Relaxed surfaces of CsTmCoS3 (Cmcm)

Miller indices refer to the conventional cell with roughly a = 3.9 Å, b = 15.5 Å, c = 10.4 Å. A slab's termination, or an adsorbate's site, needn't be the most stable one. Unless it was free, the lattice is the bulk crystal's, which may come from another functional.

A (010) slab (8 Co, 8 Cs, 24 S and 8 Tm atoms), relaxed in r2SCAN+rVV10:
48
Lattice="7.8081 0 0 0 10.3063 0 0 0 31.997" pbc="T T F"
Cs 0.003 2.577 8.522
Cs 3.907 2.577 8.522
S 1.955 0.68 10.451
S 5.859 0.68 10.451
S 1.955 4.473 10.451
S 5.859 4.473 10.451
S 0.003 7.73 11.371
S 3.907 7.73 11.371
Co 1.956 2.577 11.719
Co 5.86 2.577 11.719
Tm 0.003 5.189 12.18
Tm 3.907 5.189 12.18
Tm 0.003 10.27 12.18
Tm 3.907 10.27 12.18
Co 1.955 7.73 12.658
Co 5.859 7.73 12.658
S 0.004 2.577 12.967
S 3.908 2.577 12.967
S 1.955 5.802 13.896
S 5.859 5.802 13.896
S 1.955 9.657 13.896
S 5.859 9.657 13.896
Cs 1.956 2.577 15.855
Cs 5.86 2.577 15.855
Cs 0.003 7.73 16.142
Cs 3.907 7.73 16.142
S 0.004 0.649 18.101
S 3.908 0.649 18.101
S 0.004 4.504 18.101
S 3.908 4.504 18.101
S 1.956 7.73 19.03
S 5.86 7.73 19.03
Co 0.005 2.577 19.339
Co 3.909 2.577 19.339
Tm 1.956 0.036 19.817
Tm 5.861 0.036 19.817
Tm 1.956 5.117 19.817
Tm 5.861 5.117 19.817
Co 0.004 7.73 20.278
Co 3.908 7.73 20.278
S 1.957 2.577 20.626
S 5.861 2.577 20.626
S 0.004 5.833 21.546
S 3.908 5.833 21.546
S 0.004 9.626 21.546
S 3.908 9.626 21.546
Cs 1.957 7.73 23.475
Cs 5.861 7.73 23.475

A (010) slab (8 Co, 8 Cs, 24 S and 8 Tm atoms), relaxed in r2SCAN+rVV10:
48
Lattice="7.8081 0 0 0 10.3063 0 0 0 31.2942" pbc="T T F"
Cs 0.003 7.73 8.58
Cs 3.907 7.73 8.58
S 0.002 0.551 10.078
S 3.906 0.551 10.078
S 0.002 4.602 10.078
S 3.906 4.602 10.078
Co 0.001 2.577 11.112
Co 3.905 2.577 11.112
S 1.955 7.73 11.178
S 5.859 7.73 11.178
Tm 1.954 0.024 11.841
Tm 5.858 0.024 11.841
Tm 1.954 5.129 11.841
Tm 5.858 5.129 11.841
S 1.953 2.577 12.481
S 5.857 2.577 12.481
Co 0.003 7.73 12.475
Co 3.907 7.73 12.475
S 0.002 5.775 13.608
S 3.906 5.775 13.608
S 0.002 9.684 13.608
S 3.906 9.684 13.608
Cs 0.002 2.577 15.412
Cs 3.906 2.577 15.412
Cs 1.955 7.73 15.882
Cs 5.859 7.73 15.882
S 1.955 0.622 17.687
S 5.859 0.622 17.687
S 1.955 4.531 17.687
S 5.859 4.531 17.687
Co 1.954 2.577 18.819
Co 5.858 2.577 18.819
S 0.003 7.73 18.813
S 3.907 7.73 18.813
Tm 0.002 5.177 19.453
Tm 3.906 5.177 19.453
Tm 0.002 10.283 19.453
Tm 3.906 10.283 19.453
S 0.002 2.577 20.116
S 3.906 2.577 20.116
Co 1.956 7.73 20.182
Co 5.86 7.73 20.182
S 1.954 5.704 21.216
S 5.858 5.704 21.216
S 1.954 9.756 21.216
S 5.858 9.756 21.216
Cs 1.954 2.577 22.714
Cs 5.858 2.577 22.714

A (130) slab (8 Co, 8 Cs, 24 S and 8 Tm atoms), relaxed in r2SCAN+rVV10:
48
Lattice="9.6195 0 0 0 10.3063 0 0 0 28.1043" pbc="T T F"
Cs 0.873 2.577 8.619
Co 6.564 2.577 8.664
S 7.418 0.604 8.78
S 7.418 4.549 8.78
S 4.316 2.577 9.076
Tm 5.023 0.005 9.686
Tm 5.023 5.148 9.686
Cs 9.063 7.73 9.693
S 5.46 7.73 9.841
S 2.43 5.737 9.88
S 2.43 9.722 9.88
Co 3.275 7.73 10.599
Co 4.119 2.577 11.38
Cs 8.09 2.577 11.867
S 1.914 2.577 12.075
S 5.096 0.652 12.166
S 5.096 4.501 12.166
Tm 2.479 5.172 12.519
Tm 2.479 10.288 12.519
S 9.549 5.792 12.965
S 3.077 7.73 12.953
S 9.549 9.667 12.965
Cs 6.604 7.73 13.077
Co 0.863 7.73 13.695
Co 1.744 2.577 14.41
Cs 5.622 2.577 15.027
S 2.677 0.639 15.14
S 2.677 4.514 15.14
S 9.149 2.577 15.151
Tm 0.128 0.019 15.585
Tm 0.128 5.135 15.585
S 7.131 5.805 15.939
S 7.131 9.654 15.939
S 0.692 7.73 16.029
Cs 4.136 7.73 16.238
Co 8.107 7.73 16.724
Co 8.951 2.577 17.505
S 0.176 0.584 18.224
S 0.176 4.569 18.224
S 6.766 2.577 18.264
Cs 3.163 2.577 18.412
Tm 7.203 5.158 18.418
Tm 7.203 10.301 18.418
S 7.911 7.73 19.028
S 4.808 5.757 19.324
S 4.808 9.703 19.324
Co 5.662 7.73 19.44
Cs 1.734 7.73 19.485

A (110) slab (8 Co, 8 Cs, 24 S and 8 Tm atoms), relaxed in r2SCAN+rVV10:
48
Lattice="7.8788 0 0 0 10.3063 0 0 0 31.2371" pbc="T T F"
S 5.811 5.707 8.37
S 5.811 9.752 8.37
Co 6.628 7.73 8.538
Cs 4.073 2.577 8.603
S 0.599 7.73 9.869
S 7.192 2.577 10.13
Tm 7.606 5.186 10.131
Tm 7.606 10.273 10.131
Cs 3.869 7.73 10.731
S 2.084 0.609 11.316
S 2.084 4.545 11.316
Co 0.999 2.577 11.684
Co 7.755 7.73 12.077
S 6.579 5.798 12.401
S 6.579 9.662 12.401
Cs 4.777 2.577 12.677
S 1.665 7.73 13.545
Tm 0.993 0.026 13.728
Tm 0.993 5.127 13.728
S 0.258 2.577 13.918
Cs 4.922 7.73 14.762
S 3.136 0.634 15.188
S 3.136 4.519 15.188
Co 1.99 2.577 15.484
Co 0.914 7.73 15.753
S 7.647 5.787 16.049
S 7.647 9.672 16.049
Cs 5.861 2.577 16.475
S 2.646 7.73 17.319
Tm 1.911 5.179 17.509
Tm 1.911 10.28 17.509
S 1.239 2.577 17.692
Cs 6.006 7.73 18.56
S 4.204 0.644 18.836
S 4.204 4.509 18.836
Co 3.028 2.577 19.16
Co 1.905 7.73 19.553
S 0.82 5.762 19.922
S 0.82 9.698 19.922
Cs 6.914 2.577 20.506
Tm 3.176 0.033 21.106
Tm 3.176 5.12 21.106
S 3.591 7.73 21.107
S 2.305 2.577 21.368
Cs 6.71 7.73 22.634
Co 4.155 2.577 22.699
S 4.971 0.554 22.868
S 4.971 4.599 22.868

A (011) slab (12 Co, 12 Cs, 36 S and 12 Tm atoms), relaxed in r2SCAN+rVV10:
72
Lattice="7.8081 0 0 -3.9011 18.4189 0 0 0 29.8055" pbc="T T F"
Co -0.003 1.469 8.397
Co 3.902 1.469 8.397
S 1.951 2.518 8.699
S 5.855 2.518 8.699
S 0.007 17.854 9.191
S 3.911 17.854 9.191
S 1.955 7.988 10.196
S 5.859 7.988 10.196
Tm 1.957 0.604 10.636
Tm 5.861 0.604 10.636
Cs 0.002 4.958 10.557
Cs 3.906 4.958 10.557
Tm 0.003 9.809 10.725
Tm 3.907 9.809 10.725
Cs 0.004 14.399 10.835
Cs 3.908 14.399 10.835
S -1.949 11.54 10.851
S 1.956 11.54 10.851
S 0.004 1.662 12.17
S 3.908 1.662 12.17
S -1.948 16.925 12.349
S 1.956 16.925 12.349
Co 1.955 7.872 12.456
Co 5.859 7.872 12.456
Co 0.005 17.995 13.08
Co 3.909 17.995 13.08
S 0.004 8.954 13.198
S 3.908 8.954 13.198
S 1.955 5.8 13.403
S 5.859 5.8 13.403
S 0.005 14.302 14.449
S 3.909 14.302 14.449
Cs -1.948 11.363 14.759
Cs 1.956 11.363 14.759
Tm 0.003 6.885 14.903
Tm 3.907 6.885 14.903
Tm -1.948 16.095 14.903
Tm 1.956 16.095 14.903
Cs 1.954 2.408 15.047
Cs 5.858 2.408 15.047
S 0.004 17.887 15.357
S 3.908 17.887 15.357
S 1.955 7.971 16.402
S 5.859 7.971 16.402
S 0.002 4.817 16.607
S 3.906 4.817 16.607
Co 0.004 14.195 16.725
Co 3.908 14.195 16.725
Co 1.955 5.899 17.35
Co 5.859 5.899 17.35
S -1.948 15.265 17.457
S 1.957 15.265 17.457
S 0.002 12.108 17.636
S 3.906 12.108 17.636
S 1.954 2.23 18.955
S 5.859 2.23 18.955
Cs 0.005 17.791 18.971
Cs 3.909 17.791 18.971
Tm 0.003 3.962 19.08
Tm 3.907 3.962 19.08
Cs 0.004 8.812 19.249
Cs 3.908 8.812 19.249
Tm -1.951 13.166 19.17
Tm 1.953 13.166 19.17
S 1.955 5.783 19.609
S 5.859 5.783 19.609
S 0.002 14.336 20.615
S 3.906 14.336 20.615
S -1.945 11.253 21.107
S 1.959 11.253 21.107
Co 0.008 12.302 21.409
Co 3.913 12.302 21.409

A (010) slab (16 Co, 16 Cs, 48 S and 16 Tm atoms), relaxed in r2SCAN+rVV10:
96
Lattice="10.3063 0 0 0 15.6162 0 0 0 31.997" pbc="T T F"
Cs 2.577 4.131 8.471
Cs 2.577 15.485 8.477
Cs 7.73 9.398 8.842
Cs 7.73 13.839 8.869
S 0.668 1.944 10.423
S 4.485 1.944 10.423
S 0.575 9.737 10.424
S 4.578 9.737 10.424
S 0.601 13.67 10.419
S 4.552 13.67 10.419
S 0.64 5.87 10.476
S 4.513 5.87 10.476
S 7.73 3.899 11.418
S 7.73 11.692 11.408
S 7.73 0.041 11.468
S 7.73 7.755 11.542
Co 2.577 9.742 11.494
Co 2.577 13.633 11.59
Co 2.577 1.949 11.66
Co 2.577 5.888 11.66
Tm 5.162 0.013 12.2
Tm 10.297 0.013 12.2
Tm 5.173 3.917 12.172
Tm 10.286 3.917 12.172
Tm 0.017 7.8 12.205
Tm 5.136 7.8 12.205
Tm 0.004 11.677 12.163
Tm 5.149 11.677 12.163
Co 7.73 1.995 12.742
Co 7.73 13.662 12.726
Co 7.73 5.795 12.774
Co 7.73 9.746 12.764
S 2.577 3.901 12.921
S 2.577 7.853 12.93
S 2.577 11.688 12.862
S 2.577 15.58 12.907
S 5.78 1.956 13.924
S 9.679 1.956 13.924
S 5.775 5.833 13.948
S 9.684 5.833 13.948
S 5.79 9.774 13.938
S 9.67 9.774 13.938
S 5.791 13.651 13.901
S 9.668 13.651 13.901
Cs 2.577 1.948 15.82
Cs 2.577 5.85 15.804
Cs 2.577 9.771 15.82
Cs 2.577 13.65 15.805
Cs 7.73 3.91 16.192
Cs 7.73 7.79 16.177
Cs 7.73 11.711 16.193
Cs 7.73 15.613 16.177
S 0.622 11.728 18.049
S 4.531 11.728 18.049
S 0.638 3.91 18.096
S 4.515 3.91 18.096
S 0.637 7.787 18.059
S 4.517 7.787 18.059
S 0.627 15.605 18.073
S 4.526 15.605 18.073
S 7.73 1.98 19.09
S 7.73 5.873 19.135
S 7.73 9.708 19.067
S 7.73 13.66 19.076
Co 2.577 7.815 19.233
Co 2.577 11.766 19.223
Co 2.577 3.898 19.271
Co 2.577 15.566 19.255
Tm 0.009 1.932 19.797
Tm 5.144 1.932 19.797
Tm 5.157 5.884 19.834
Tm 10.303 5.884 19.834
Tm 5.17 9.761 19.792
Tm 10.289 9.761 19.792
Tm 0.02 13.644 19.825
Tm 5.133 13.644 19.825
Co 7.73 11.672 20.337
Co 7.73 15.612 20.337
Co 7.73 3.928 20.407
S 2.577 1.904 20.529
Co 7.73 7.819 20.503
S 2.577 9.806 20.455
S 2.577 5.869 20.589
S 2.577 13.661 20.579
S 5.793 11.691 21.521
S 9.666 11.691 21.521
S 5.821 0.001 21.574
S 9.638 0.001 21.574
S 5.754 3.891 21.578
S 9.705 3.891 21.578
S 5.729 7.824 21.573
S 9.731 7.824 21.573
Cs 2.577 3.722 23.128
Cs 2.577 8.163 23.155
Cs 7.73 2.075 23.52
Cs 7.73 13.429 23.526
